Relaxed structures from a DFT study of one Xe atom in porous organosilicate glass (SiCOH) with two methyl groups to three Si (modelled as Si27C18O45H54)

They can include metastable forms, forms that only their symmetry keeps from distorting, and reference structures, such as a clean host or a free molecule. Many lattices were held, and may come from another functional. Learned potentials proposed many of the starting structures, and made any amorphous part.

A cell of the film with one added Xe (18 C, 54 H, 45 O, 27 Si and 1 Xe atoms), relaxed in r2SCAN+rVV10:
145
Lattice="12.5733 0.129 0.0919 0.1428 13.7754 0.4231 0.101 0.4051 12.913" pbc="T T T"
Si 7.782 1.097 0.323
C 9.537 1.626 0.308
O 2.615 4.599 0.291
O 0.165 2.285 0.488
H 9.809 5.63 0.714
Si 1.872 5.949 0.767
O 0.477 8.864 0.763
O 6.863 2.299 0.936
O 0.289 5.63 1.005
H 9.91 1.798 1.322
Si 5.304 2.526 1.319
O 2.854 10.604 1.256
O 6.162 11.436 1.304
H 10.334 4.09 1.415
Si 11.527 8.778 1.386
O 2.21 1.165 1.643
C 10.158 5.147 1.633
O 7.727 13.557 1.67
Si 10.082 11.396 1.762
Si 0.732 1.755 1.899
O 4.788 1.147 2.037
H 5.484 4.876 2.026
O 10.981 10.099 2.118
Si 11.697 5.958 2.219
H 3.677 6.885 2.162
C 2.622 6.631 2.305
O 8.586 11.166 2.315
Si 7.263 12.136 2.286
H 9.359 5.215 2.378
O 11.465 7.56 2.441
O 10.754 12.689 2.434
Si 3.398 0.483 2.505
C 5.116 3.946 2.471
O 12.376 0.728 2.607
H 2.089 7.546 2.589
H 4.059 4.087 2.718
O 3.609 12.674 2.676
Si 2.97 11.181 2.759
O 0.809 2.976 2.959
H 8.106 2.893 3.057
H 2.548 5.926 3.138
H 4.986 9.903 3.327
H 5.664 3.772 3.401
O 1.462 11.272 3.376
Si 11.387 13.536 3.638
O 12.205 5.369 3.657
C 4.007 10.062 3.788
O 10.076 0.635 3.908
H 3.52 9.088 3.896
C 6.706 12.331 4.026
O 3.14 0.771 4.076
C 8.171 2.716 4.135
Si 12.427 3.839 4.134
H 5.78 12.901 4.117
O 10.989 3.105 4.161
H 7.385 1.999 4.399
H 6.575 11.363 4.516
Si 9.817 2.073 4.619
H 7.497 12.871 4.56
H 7.958 3.658 4.651
H 4.161 10.476 4.79
O 12.046 12.568 4.75
Si 0.856 11.601 4.854
H 12.415 9.545 5.355
O 0.548 3.688 5.499
O 1.956 12.52 5.632
C 0.524 10.074 5.812
Si 2.663 13.958 5.887
O 1.369 1.213 5.962
H 1.45 9.522 5.998
O 9.907 1.877 6.223
H 4.865 13.207 6.602
Si 0.898 2.596 6.669
H 12.643 10.433 6.873
H 4.294 0.926 7.015
H 10.231 4.842 7.081
H 9.082 13.028 7.112
C 4.041 13.744 7.085
H 3.132 3.447 7.21
O 12.115 2.426 7.601
Si 10.486 2.469 7.625
H 10.734 12.68 7.619
C 2.22 3.231 7.778
H 8.801 4.227 7.931
C 9.895 4.191 7.895
Xe 0.498 6.793 7.884
C 9.691 12.689 7.955
H 3.73 13.16 7.954
H 9.403 11.661 8.199
H 1.922 4.149 8.289
H 2.467 2.493 8.55
O 9.969 1.477 8.794
H 10.279 4.604 8.832
H 1.488 12.232 9.149
H 0.363 13.608 9.072
H 10.245 8.044 9.304
H 2.09 13.894 9.285
Si 9.459 13.774 9.423
C 1.268 13.225 9.556
H 5.032 1.578 9.672
O 7.877 13.931 9.761
H 12.535 3.666 9.852
H 4.465 4.239 9.927
H 4.743 13.635 9.973
C 5.053 0.617 10.197
H 3.27 5.519 10.207
C 10.153 7.836 10.373
H 10.513 6.818 10.553
H 9.092 7.875 10.638
C 4.053 4.918 10.68
O 10.217 13.16 10.724
H 11.148 3.174 10.83
C 12.151 3.607 10.874
H 4.85 5.598 10.997
O 10.687 10.568 10.957
H 4.429 0.709 11.093
Si 6.914 13.924 11.074
O 12.711 8.862 11.233
H 12.079 4.624 11.278
Si 11.087 9.045 11.381
H 6.961 9.372 11.42
Si 1.067 13.187 11.384
O 0.593 0.894 11.51
O 2.241 2.94 11.615
O 7.374 1.203 11.726
Si 10.855 12.027 11.654
O 6.972 12.426 11.715
Si 0.697 2.475 11.838
O 2.37 10 11.842
O 12.427 12.312 11.904
Si 3.379 3.987 12.117
O 2.412 12.632 12.115
O 4.659 11.277 12.181
Si 1.305 8.867 12.267
O 2.069 7.451 12.463
C 7.014 9.699 12.463
Si 3.103 11.248 12.585
H 9.751 2.962 12.658
Si 6.215 11.344 12.656
H 10.275 1.27 12.758
H 8.067 9.741 12.76
O 4.562 3.166 12.863
O 10.73 8.845 12.975
H 6.519 8.944 13.081
O 10.099 12.023 13.078

A cell of the film with one added Xe (18 C, 54 H, 45 O, 27 Si and 1 Xe atoms), relaxed in r2SCAN+rVV10:
145
Lattice="12.5733 0.129 0.0919 0.1428 13.7754 0.4231 0.101 0.4051 12.913" pbc="T T T"
Si 7.811 1.092 0.327
C 9.567 1.61 0.315
O 2.621 4.559 0.308
O 0.188 2.224 0.534
H 9.793 5.579 0.649
Si 1.868 5.906 0.778
O 0.494 8.819 0.778
O 6.886 2.297 0.925
O 0.277 5.587 0.971
H 9.944 1.78 1.328
Si 5.33 2.515 1.331
O 2.877 10.63 1.318
H 10.314 4.042 1.362
Si 11.531 8.726 1.355
O 6.187 11.444 1.356
C 10.136 5.099 1.573
O 2.254 1.133 1.687
Si 10.118 11.368 1.742
O 7.759 13.564 1.691
Si 0.768 1.704 1.943
H 5.48 4.884 1.98
O 4.835 1.147 2.082
O 10.977 10.043 2.086
Si 11.669 5.907 2.172
H 3.64 6.821 2.224
H 9.332 5.17 2.313
C 2.582 6.569 2.341
O 8.624 11.17 2.309
Si 7.305 12.145 2.316
O 11.436 7.507 2.403
O 10.833 12.634 2.422
C 5.147 3.957 2.457
Si 3.449 0.482 2.564
H 2.046 7.481 2.626
O 12.435 0.666 2.668
H 4.095 4.08 2.731
Si 3.038 11.172 2.829
O 3.675 12.667 2.775
O 0.828 2.933 2.996
H 8.077 2.799 3.073
H 2.488 5.852 3.163
H 5.069 9.886 3.333
H 5.726 3.814 3.373
O 1.549 11.247 3.489
O 12.162 5.317 3.613
Si 11.43 13.466 3.656
C 4.095 10.028 3.808
O 10.097 0.552 3.905
H 3.611 9.05 3.891
O 3.187 0.809 4.127
C 8.154 2.604 4.147
O 10.959 3.043 4.085
Si 12.386 3.798 4.114
C 6.782 12.346 4.065
H 5.909 12.99 4.172
H 7.385 1.868 4.406
H 6.575 11.384 4.542
Si 9.823 1.997 4.599
H 7.62 12.81 4.601
H 7.93 3.534 4.681
H 4.259 10.409 4.822
O 12.063 12.49 4.778
Si 0.913 11.608 4.945
Xe 9.295 9.306 5.404
Si 2.578 0.24 5.528
O 0.442 3.683 5.506
H 12.641 9.491 5.5
O 1.947 12.612 5.702
C 0.646 10.106 5.964
O 1.495 1.317 6.067
O 9.962 1.831 6.203
H 1.601 9.653 6.247
H 4.918 13.193 6.619
Si 0.881 2.668 6.712
H 4.397 0.917 7.049
H 12.672 10.472 6.974
H 10.246 4.81 7.064
H 9.066 12.988 7.11
C 4.116 13.747 7.119
H 3.028 3.715 7.269
Si 10.492 2.435 7.618
O 12.121 2.398 7.641
H 10.724 12.641 7.598
C 2.098 3.503 7.807
H 8.791 4.189 7.863
C 9.884 4.155 7.864
C 9.685 12.652 7.947
H 3.804 13.167 7.99
H 1.706 4.456 8.176
H 9.399 11.624 8.194
H 2.342 2.885 8.678
O 9.947 1.449 8.779
H 10.233 4.566 8.816
H 0.431 13.585 9.076
H 10.577 7.963 9.213
H 1.613 12.259 9.158
H 2.138 13.945 9.329
Si 9.467 13.736 9.417
C 1.342 13.235 9.574
H 5.043 1.513 9.69
O 7.888 13.875 9.778
H 12.534 3.67 9.917
H 4.5 4.187 9.963
H 4.75 13.568 10.047
C 5.072 0.567 10.241
H 3.297 5.465 10.213
C 10.309 7.805 10.262
H 9.222 7.894 10.352
H 10.593 6.784 10.534
C 4.072 4.868 10.704
O 10.256 13.131 10.704
H 11.149 3.109 10.857
C 12.139 3.568 10.931
O 10.722 10.539 10.932
H 4.862 5.551 11.032
H 4.464 0.685 11.145
O 0.213 8.738 11.135
Si 6.941 13.885 11.102
Si 11.156 9.02 11.338
H 12.033 4.569 11.368
Si 1.103 13.161 11.396
O 0.593 0.853 11.538
H 6.976 9.33 11.512
O 2.241 2.902 11.637
Si 10.891 11.996 11.632
O 7.411 1.181 11.732
O 7.012 12.398 11.764
Si 0.699 2.432 11.876
O 2.43 9.975 11.911
O 12.466 12.268 11.878
Si 3.384 3.944 12.137
O 2.438 12.612 12.147
O 4.693 11.273 12.241
Si 1.351 8.843 12.292
O 2.099 7.418 12.486
C 7.041 9.681 12.547
Si 3.137 11.242 12.643
H 9.793 2.942 12.661
Si 6.248 11.331 12.715
H 10.297 1.246 12.767
H 8.098 9.729 12.828
O 4.563 3.12 12.885
O 10.767 8.793 12.922
O 10.136 12.003 13.059
H 6.553 8.94 13.188

A cell of the film (18 C, 54 H, 45 O and 27 Si atoms), relaxed in r2SCAN+rVV10:
144
Lattice="12.5733 0.129 0.0919 0.1428 13.7754 0.4231 0.101 0.4051 12.913" pbc="T T T"
Si 7.798 1.085 0.337
C 9.552 1.612 0.314
O 2.668 4.609 0.257
O 0.191 2.283 0.527
H 9.851 5.577 0.603
Si 1.91 5.95 0.735
O 0.492 8.839 0.75
O 6.871 2.288 0.934
O 0.327 5.615 0.959
H 9.931 1.792 1.324
Si 5.312 2.506 1.327
H 10.388 4.044 1.313
Si 11.534 8.746 1.338
O 2.843 10.621 1.321
O 6.182 11.439 1.364
C 10.192 5.097 1.527
O 2.236 1.142 1.671
Si 10.106 11.376 1.746
O 7.751 13.558 1.703
Si 0.757 1.731 1.93
H 5.466 4.872 1.993
O 4.813 1.137 2.075
Si 11.708 5.923 2.147
O 10.983 10.059 2.077
H 3.701 6.882 2.152
H 9.38 5.152 2.259
C 2.644 6.629 2.282
O 8.619 11.165 2.327
Si 7.298 12.138 2.327
O 11.452 7.519 2.378
O 10.812 12.65 2.42
C 5.117 3.944 2.457
Si 3.422 0.482 2.554
O 12.404 0.698 2.628
H 2.108 7.542 2.563
H 4.061 4.072 2.712
Si 2.994 11.175 2.831
O 3.636 12.667 2.764
O 0.832 2.941 3.002
H 8.072 2.854 3.054
H 2.56 5.92 3.111
H 5.677 3.791 3.383
H 5.023 9.895 3.352
O 1.502 11.26 3.485
O 12.188 5.34 3.595
Si 11.405 13.506 3.639
C 4.049 10.042 3.826
O 10.071 0.602 3.876
H 3.567 9.065 3.927
O 3.154 0.809 4.116
C 8.148 2.666 4.128
O 10.958 3.082 4.086
Si 12.393 3.823 4.111
C 6.762 12.332 4.073
H 5.845 12.914 4.17
H 7.371 1.94 4.392
Si 9.809 2.042 4.584
H 6.62 11.364 4.56
H 7.564 12.86 4.604
H 7.933 3.602 4.656
H 4.213 10.442 4.832
O 12.043 12.554 4.778
Si 0.87 11.633 4.941
Si 2.546 0.247 5.52
O 0.445 3.709 5.505
H 12.451 9.584 5.516
O 1.93 12.608 5.702
O 1.45 1.317 6.047
C 0.55 10.138 5.954
O 9.935 1.861 6.187
H 1.479 9.601 6.171
H 4.891 13.225 6.623
Si 0.861 2.676 6.704
H 4.353 0.949 7.044
H 12.656 10.532 7
H 10.228 4.84 7.088
H 9.061 12.993 7.117
C 4.082 13.774 7.117
H 3.026 3.675 7.266
O 12.093 2.423 7.629
Si 10.463 2.455 7.608
H 10.721 12.669 7.609
C 2.093 3.48 7.805
H 8.759 4.206 7.854
C 9.853 4.171 7.871
C 9.682 12.662 7.955
H 3.772 13.194 7.989
H 1.719 4.439 8.178
H 9.41 11.63 8.2
H 2.325 2.854 8.674
O 9.919 1.465 8.765
H 10.187 4.565 8.835
H 0.426 13.609 9.092
H 10.536 7.995 9.204
H 1.591 12.269 9.189
H 2.138 13.95 9.35
Si 9.449 13.75 9.42
C 1.331 13.252 9.597
H 5.027 1.507 9.705
O 7.869 13.878 9.781
H 12.511 3.687 9.901
H 4.53 4.14 9.929
H 4.737 13.562 10.05
H 3.352 5.444 10.162
C 5.056 0.558 10.25
C 10.282 7.84 10.257
H 9.197 7.931 10.364
H 10.569 6.819 10.528
C 4.115 4.84 10.661
O 10.239 13.164 10.715
H 11.134 3.158 10.871
C 12.129 3.608 10.922
O 10.716 10.574 10.925
H 4.918 5.512 10.979
O 0.2 8.768 11.106
Si 6.926 13.879 11.109
H 4.444 0.669 11.152
H 12.04 4.617 11.341
Si 11.145 9.052 11.323
Si 1.083 13.197 11.419
O 0.574 0.896 11.544
H 6.915 9.32 11.513
O 2.234 2.937 11.618
Si 10.872 12.025 11.641
O 7.395 1.171 11.742
O 7.003 12.389 11.766
Si 0.692 2.476 11.869
O 2.407 10.026 11.882
O 12.443 12.308 11.903
Si 3.402 3.955 12.107
O 2.413 12.654 12.186
Si 1.343 8.877 12.258
O 4.668 11.311 12.258
O 2.108 7.459 12.437
C 6.989 9.671 12.547
H 9.767 2.942 12.654
Si 3.11 11.273 12.652
Si 6.226 11.334 12.721
H 10.284 1.25 12.767
H 8.048 9.702 12.824
O 4.556 3.112 12.875
O 10.763 8.82 12.908
O 10.107 12.013 13.063
H 6.493 8.937 13.191

A cell of the film with one added Xe (18 C, 54 H, 45 O, 27 Si and 1 Xe atoms), relaxed in r2SCAN+rVV10:
145
Lattice="13.3844 -0.1208 0.0651 -0.1024 13.5384 -0.6705 0.1121 -0.6492 11.4552" pbc="T T T"
C 0.803 7.94 0.114
H 11.076 5.421 0.187
H 0.398 6.925 0.194
C 7.542 11.941 0.201
O 10.371 12.154 0.204
H 2.719 0.254 0.402
O 6.103 4.78 0.371
H 0.008 8.654 0.35
H 7.554 10.86 0.377
Si 8.505 2.007 0.528
Si 11.831 11.522 0.52
H 1.857 12.394 0.486
H 6.621 12.344 0.636
C 2.617 13.166 0.631
H 3.594 12.677 0.686
O 12.238 1.34 0.805
O 5.09 1.594 0.919
H 1.588 8.032 0.867
Si 9.03 12.729 0.94
O 12.709 12.618 1.35
O 9.108 0.81 1.425
O 11.721 10.183 1.406
O 7.884 3.15 1.488
H 1.733 10.456 1.518
Si 6.715 4.261 1.787
Si 12.753 0.705 2.196
H 8.24 6.123 2.193
H 2.803 9.213 2.173
H 10.985 7.396 2.359
C 2.282 10.144 2.411
O 0.847 1.372 2.497
Si 4.984 1.992 2.494
O 9.112 12.384 2.521
O 5.527 3.525 2.643
H 9.55 8.409 2.563
H 3.041 10.907 2.615
Si 2.312 0.696 2.74
C 7.415 5.659 2.743
O 3.415 1.888 2.917
Xe 12.68 4.689 2.896
H 6.657 6.424 2.933
C 10.539 8.181 2.977
Si 11.576 9.697 2.961
H 7.052 0.855 3.206
O 11.714 1.118 3.36
H 5.632 -0.167 3.515
C 6.007 0.862 3.534
O 13.056 9.399 3.546
H 7.804 5.316 3.706
O 10.874 10.887 3.82
Si 1.185 9.943 3.882
H 2.381 5.493 3.972
H 10.399 7.784 3.986
Si 9.715 12.018 3.986
O 2.241 -0.122 4.154
H 4.772 8.344 4.164
H 5.995 1.203 4.574
H 3.76 4.589 4.612
H 4.658 10.048 4.632
Si 1.116 12.928 4.647
H 2.134 3.891 4.653
H 7.897 10.526 4.692
O 1.155 11.322 4.746
C 2.702 4.817 4.774
Si 11.806 0.709 4.944
O 1.781 8.787 4.861
C 4.632 9.022 5.013
O 13.104 -0.257 5.063
C 8.37 11.431 5.088
H 7.595 12.197 5.19
O 10.493 -0.184 5.304
H 12.309 7.557 5.438
H 3.391 2.449 5.745
H 12.806 2.793 5.714
H 5.483 8.894 5.689
Si 3.049 8.634 5.875
C 11.961 2.172 6.032
H 11.066 2.801 6.032
H 4.201 11.988 6.019
H 4.396 1.056 6.128
H 8.757 11.206 6.088
Si 2.406 5.634 6.39
O 3.087 7.112 6.411
C 12.357 7.874 6.484
H 12.952 8.791 6.522
H 5.589 12.983 6.512
C 3.795 1.858 6.568
O 0.804 5.779 6.646
O 1.657 -0.005 6.738
H 11.341 8.102 6.822
C 4.915 12.179 6.827
H 5.515 11.273 6.962
H 12.164 1.863 7.062
O 2.844 9.619 7.143
H 4.448 2.503 7.165
H 11.702 12.016 7.216
H 9.732 0.761 7.42
Si 13.088 6.548 7.524
Si 2.471 1.105 7.597
O 3.096 4.814 7.624
H 11.223 10.396 7.754
O 11.88 5.553 8
O 1.398 2.205 8.14
C 11.498 11.398 8.098
H 8.342 1.523 8.22
H 7.446 3.917 8.254
C 9.26 0.95 8.389
O 0.807 10.732 8.355
Si 4.065 12.631 8.4
Si 2.308 10.163 8.56
H 10.641 11.827 8.627
H 8.966 -0.013 8.819
O 0.436 7.308 8.771
O 3.115 0.319 8.87
O 10.729 3.329 8.934
O 3.302 11.345 9.041
Si 3.282 4.983 9.227
Si 12.967 11.32 9.198
C 7.507 4.242 9.298
Si 11.778 4.534 9.262
H 7.636 5.33 9.295
O 13.268 3.907 9.446
Si 10.381 1.855 9.525
Si 1.112 2.999 9.527
O 0.071 12.92 9.619
O 11.791 1.059 9.708
H 8.403 3.807 9.742
O 4.813 4.782 9.662
O 2.804 6.452 9.665
O 2.27 9 9.681
Si 1.603 7.525 9.886
O 2.415 3.834 9.978
O 5.284 -0.404 10.137
O 5.537 2.26 10.078
Si 5.986 3.831 10.239
H 10.138 5.728 10.588
O 12.647 10.484 10.574
H 7.606 11.462 10.577
O 0.76 1.916 10.673
Si 12.959 0.699 10.762
C 11.176 5.42 10.759
Si 5.844 0.891 10.9
O 7.452 0.733 11.037
O 9.729 2.021 11.017
H 11.76 6.319 10.973

A cell of the film with one added Xe (18 C, 54 H, 45 O, 27 Si and 1 Xe atoms), relaxed in r2SCAN+rVV10:
145
Lattice="13.3844 -0.1208 0.0651 -0.1024 13.5384 -0.6705 0.1121 -0.6492 11.4552" pbc="T T T"
C 0.881 7.929 0.18
C 7.553 11.944 0.154
O 10.374 12.151 0.196
H 11.299 5.268 0.293
H 0.466 6.918 0.251
H 7.563 10.863 0.327
H 2.717 0.236 0.379
O 6.107 4.78 0.35
Si 8.511 2.011 0.521
H 0.102 8.647 0.456
Si 11.835 11.522 0.515
H 1.848 12.385 0.473
H 6.621 12.344 0.567
C 2.61 13.156 0.613
H 3.585 12.663 0.676
O 12.237 1.333 0.781
O 5.083 1.594 0.885
H 1.691 7.996 0.908
Si 9.028 12.728 0.921
O 9.11 0.81 1.416
O 11.724 10.178 1.395
O 12.704 12.621 1.35
O 7.888 3.156 1.479
H 1.764 10.46 1.533
Si 6.712 4.261 1.77
Si 12.749 0.71 2.178
H 8.214 6.139 2.183
H 2.835 9.235 2.217
C 2.301 10.163 2.438
O 0.845 1.377 2.47
Si 4.981 1.986 2.462
H 11.082 7.346 2.451
H 9.611 8.326 2.499
O 9.093 12.376 2.502
O 5.52 3.52 2.616
H 3.048 10.934 2.647
Si 2.307 0.696 2.716
C 7.393 5.666 2.73
O 3.415 1.883 2.89
H 6.624 6.421 2.915
C 10.576 8.156 2.986
Si 11.578 9.696 2.952
H 7.05 0.845 3.17
O 11.712 1.136 3.338
H 5.628 -0.172 3.485
C 6.007 0.856 3.499
O 13.059 9.42 3.543
H 7.781 5.329 3.696
O 10.857 10.882 3.8
Si 1.182 9.964 3.893
H 2.065 5.389 4.013
H 10.383 7.821 4.009
Si 9.704 12.02 3.966
O 2.232 -0.119 4.132
H 4.735 8.344 4.14
H 5.997 1.201 4.539
H 3.528 4.539 4.526
H 4.637 10.042 4.629
Si 1.112 12.95 4.637
H 7.884 10.541 4.7
H 1.934 3.812 4.784
C 2.49 4.754 4.799
O 1.138 11.345 4.752
Si 11.793 0.728 4.923
O 1.76 8.809 4.882
C 4.613 9.012 4.999
O 13.102 -0.221 5.061
C 8.365 11.447 5.083
H 7.595 12.218 5.186
O 10.488 -0.18 5.274
H 12.257 7.571 5.525
H 12.699 2.873 5.638
H 3.437 2.457 5.742
H 5.474 8.871 5.66
Si 3.039 8.616 5.874
C 11.915 2.2 6.004
H 4.183 11.986 5.997
H 4.435 1.059 6.129
H 10.982 2.769 6.053
H 8.759 11.228 6.082
Si 2.343 5.623 6.408
O 3.074 7.075 6.353
H 5.594 12.955 6.472
C 3.833 1.861 6.567
C 12.337 7.919 6.559
H 12.956 8.82 6.555
O 1.675 0.017 6.719
O 0.765 5.82 6.756
C 4.912 12.162 6.795
H 11.335 8.183 6.91
H 5.498 11.246 6.92
H 12.192 1.909 7.022
H 4.484 2.501 7.17
O 2.854 9.562 7.174
H 11.73 11.989 7.194
H 9.734 0.779 7.409
Si 2.5 1.11 7.585
O 3.084 4.81 7.619
Si 13.057 6.605 7.621
H 11.225 10.389 7.764
O 1.433 2.213 8.132
O 11.84 5.631 8.12
C 11.517 11.393 8.088
H 8.348 1.552 8.205
H 7.452 3.958 8.233
C 9.261 0.972 8.376
O 0.83 10.726 8.361
Si 4.085 12.623 8.378
Si 2.327 10.153 8.577
H 10.667 11.847 8.608
H 8.958 0.011 8.804
O 3.133 0.31 8.855
O 10.734 3.347 8.946
O 0.414 7.37 8.859
O 3.33 11.338 9.029
Xe 5.995 8.47 9.053
Si 3.281 4.991 9.219
Si 12.984 11.319 9.191
C 7.511 4.266 9.281
Si 11.789 4.534 9.318
H 7.634 5.355 9.295
O 13.287 3.908 9.399
Si 10.386 1.865 9.518
Si 1.127 3.003 9.514
O 4.815 4.787 9.645
O 2.806 6.466 9.646
O 0.083 12.926 9.597
O 11.794 1.063 9.688
H 8.411 3.831 9.717
O 2.292 9.02 9.732
Si 1.623 7.545 9.934
O 2.419 3.847 9.984
O 5.313 -0.403 10.101
O 5.553 2.265 10.05
Si 5.993 3.839 10.218
H 7.642 11.465 10.529
O 12.66 10.493 10.571
Si 12.963 0.7 10.741
O 0.758 1.924 10.658
Si 5.854 0.895 10.873
C 11.259 5.304 10.906
H 10.188 5.532 10.857
O 7.461 0.74 11.026
O 9.737 2.022 11.012
H 11.791 6.237 11.111

A cell of the film with one added Xe (18 C, 54 H, 45 O, 27 Si and 1 Xe atoms), relaxed in r2SCAN+rVV10:
145
Lattice="13.3844 -0.1208 0.0651 -0.1024 13.5384 -0.6705 0.1121 -0.6492 11.4552" pbc="T T T"
C 7.575 11.955 0.131
H 0.51 6.908 0.243
C 0.925 7.919 0.167
O 10.387 12.187 0.191
H 11.402 5.268 0.32
Xe 5.354 8.469 0.34
H 7.614 10.871 0.28
H 2.727 0.23 0.385
O 5.995 4.754 0.391
Si 8.51 2.024 0.528
H 0.153 8.638 0.456
Si 11.836 11.536 0.519
H 1.844 12.376 0.46
H 6.632 12.319 0.552
C 2.609 13.142 0.613
H 3.58 12.644 0.68
O 12.25 1.332 0.778
O 5.078 1.618 0.875
H 1.747 7.984 0.883
Si 9.034 12.747 0.917
O 9.102 0.833 1.441
O 11.704 10.191 1.397
O 12.709 12.625 1.363
O 7.875 3.189 1.453
H 1.722 10.479 1.545
Si 6.673 4.256 1.787
H 8.06 6.237 2.128
Si 12.755 0.716 2.18
H 2.776 9.232 2.216
H 10.997 7.368 2.423
C 2.255 10.165 2.446
O 0.852 1.377 2.475
Si 4.985 1.954 2.465
H 9.546 8.378 2.503
O 9.093 12.375 2.493
Si 2.304 0.675 2.722
O 5.534 3.478 2.67
C 7.337 5.679 2.731
H 3.014 10.923 2.663
H 5.527 13.295 2.737
O 3.422 1.85 2.902
H 6.532 6.363 3.017
C 10.515 8.181 2.975
Si 11.548 9.701 2.951
H 7.052 0.785 3.138
O 11.712 1.152 3.331
C 6.007 0.784 3.462
O 13.022 9.389 3.542
H 7.842 5.344 3.641
O 10.853 10.895 3.809
Si 1.137 9.957 3.898
H 2.059 5.416 3.99
H 10.328 7.837 3.996
Si 9.698 12.034 3.963
O 2.214 -0.147 4.132
H 4.688 8.342 4.09
H 5.992 1.089 4.513
H 3.514 4.55 4.502
H 4.625 10.032 4.609
Si 1.088 12.943 4.641
H 1.915 3.831 4.743
H 7.865 10.569 4.69
C 2.476 4.77 4.771
O 1.068 11.339 4.753
Si 11.779 0.754 4.919
O 1.728 8.81 4.889
C 4.588 8.997 4.962
O 13.092 -0.186 5.076
C 8.352 11.47 5.076
H 7.59 12.248 5.176
O 10.476 -0.16 5.263
H 12.242 7.577 5.532
H 12.664 2.91 5.624
H 5.456 8.831 5.608
H 3.41 2.463 5.732
Si 3.023 8.615 5.86
C 11.886 2.233 5.992
H 10.948 2.794 6.04
H 4.215 11.967 5.997
H 4.397 1.045 6.065
H 8.741 11.248 6.076
O 3.053 7.077 6.349
Si 2.327 5.621 6.389
C 3.819 1.846 6.534
H 5.6 12.976 6.465
C 12.321 7.919 6.567
H 12.931 8.827 6.567
O 1.677 -0.011 6.723
O 0.75 5.815 6.744
C 4.939 12.168 6.794
H 11.317 8.171 6.924
H 5.549 11.269 6.926
H 12.166 1.948 7.011
H 4.495 2.467 7.131
O 2.868 9.572 7.157
H 11.747 11.98 7.195
H 9.733 0.805 7.41
Si 2.502 1.095 7.573
O 3.073 4.795 7.588
Si 13.056 6.606 7.622
H 11.241 10.382 7.769
O 1.434 2.197 8.122
O 11.843 5.639 8.141
C 11.533 11.385 8.09
H 8.352 1.574 8.219
C 9.264 0.99 8.38
H 7.645 3.989 8.393
O 0.846 10.716 8.373
Si 4.101 12.623 8.372
Si 2.348 10.148 8.569
H 10.685 11.842 8.61
H 8.961 0.026 8.801
O 3.148 0.308 8.844
O 0.434 7.373 8.847
O 10.746 3.356 8.967
O 3.349 11.336 9.021
Si 3.297 4.973 9.184
Si 12.999 11.316 9.196
Si 11.81 4.535 9.333
O 13.31 3.908 9.387
C 7.575 4.304 9.438
Si 10.395 1.87 9.527
Si 1.143 2.995 9.502
H 7.662 5.397 9.459
O 4.839 4.772 9.591
O 2.823 6.447 9.616
O 0.097 12.926 9.593
O 11.802 1.062 9.688
O 2.331 9.005 9.714
Si 1.652 7.534 9.915
O 5.581 2.262 10.028
O 2.446 3.828 9.961
H 8.436 3.898 9.972
O 5.321 -0.403 10.104
Si 5.99 3.838 10.24
H 7.659 11.5 10.509
O 12.669 10.5 10.581
Si 12.974 0.699 10.737
O 0.769 1.923 10.652
Si 5.863 0.898 10.868
C 11.313 5.295 10.937
H 10.235 5.494 10.925
O 7.468 0.736 11.034
O 9.75 2.017 11.024
H 11.826 6.243 11.12
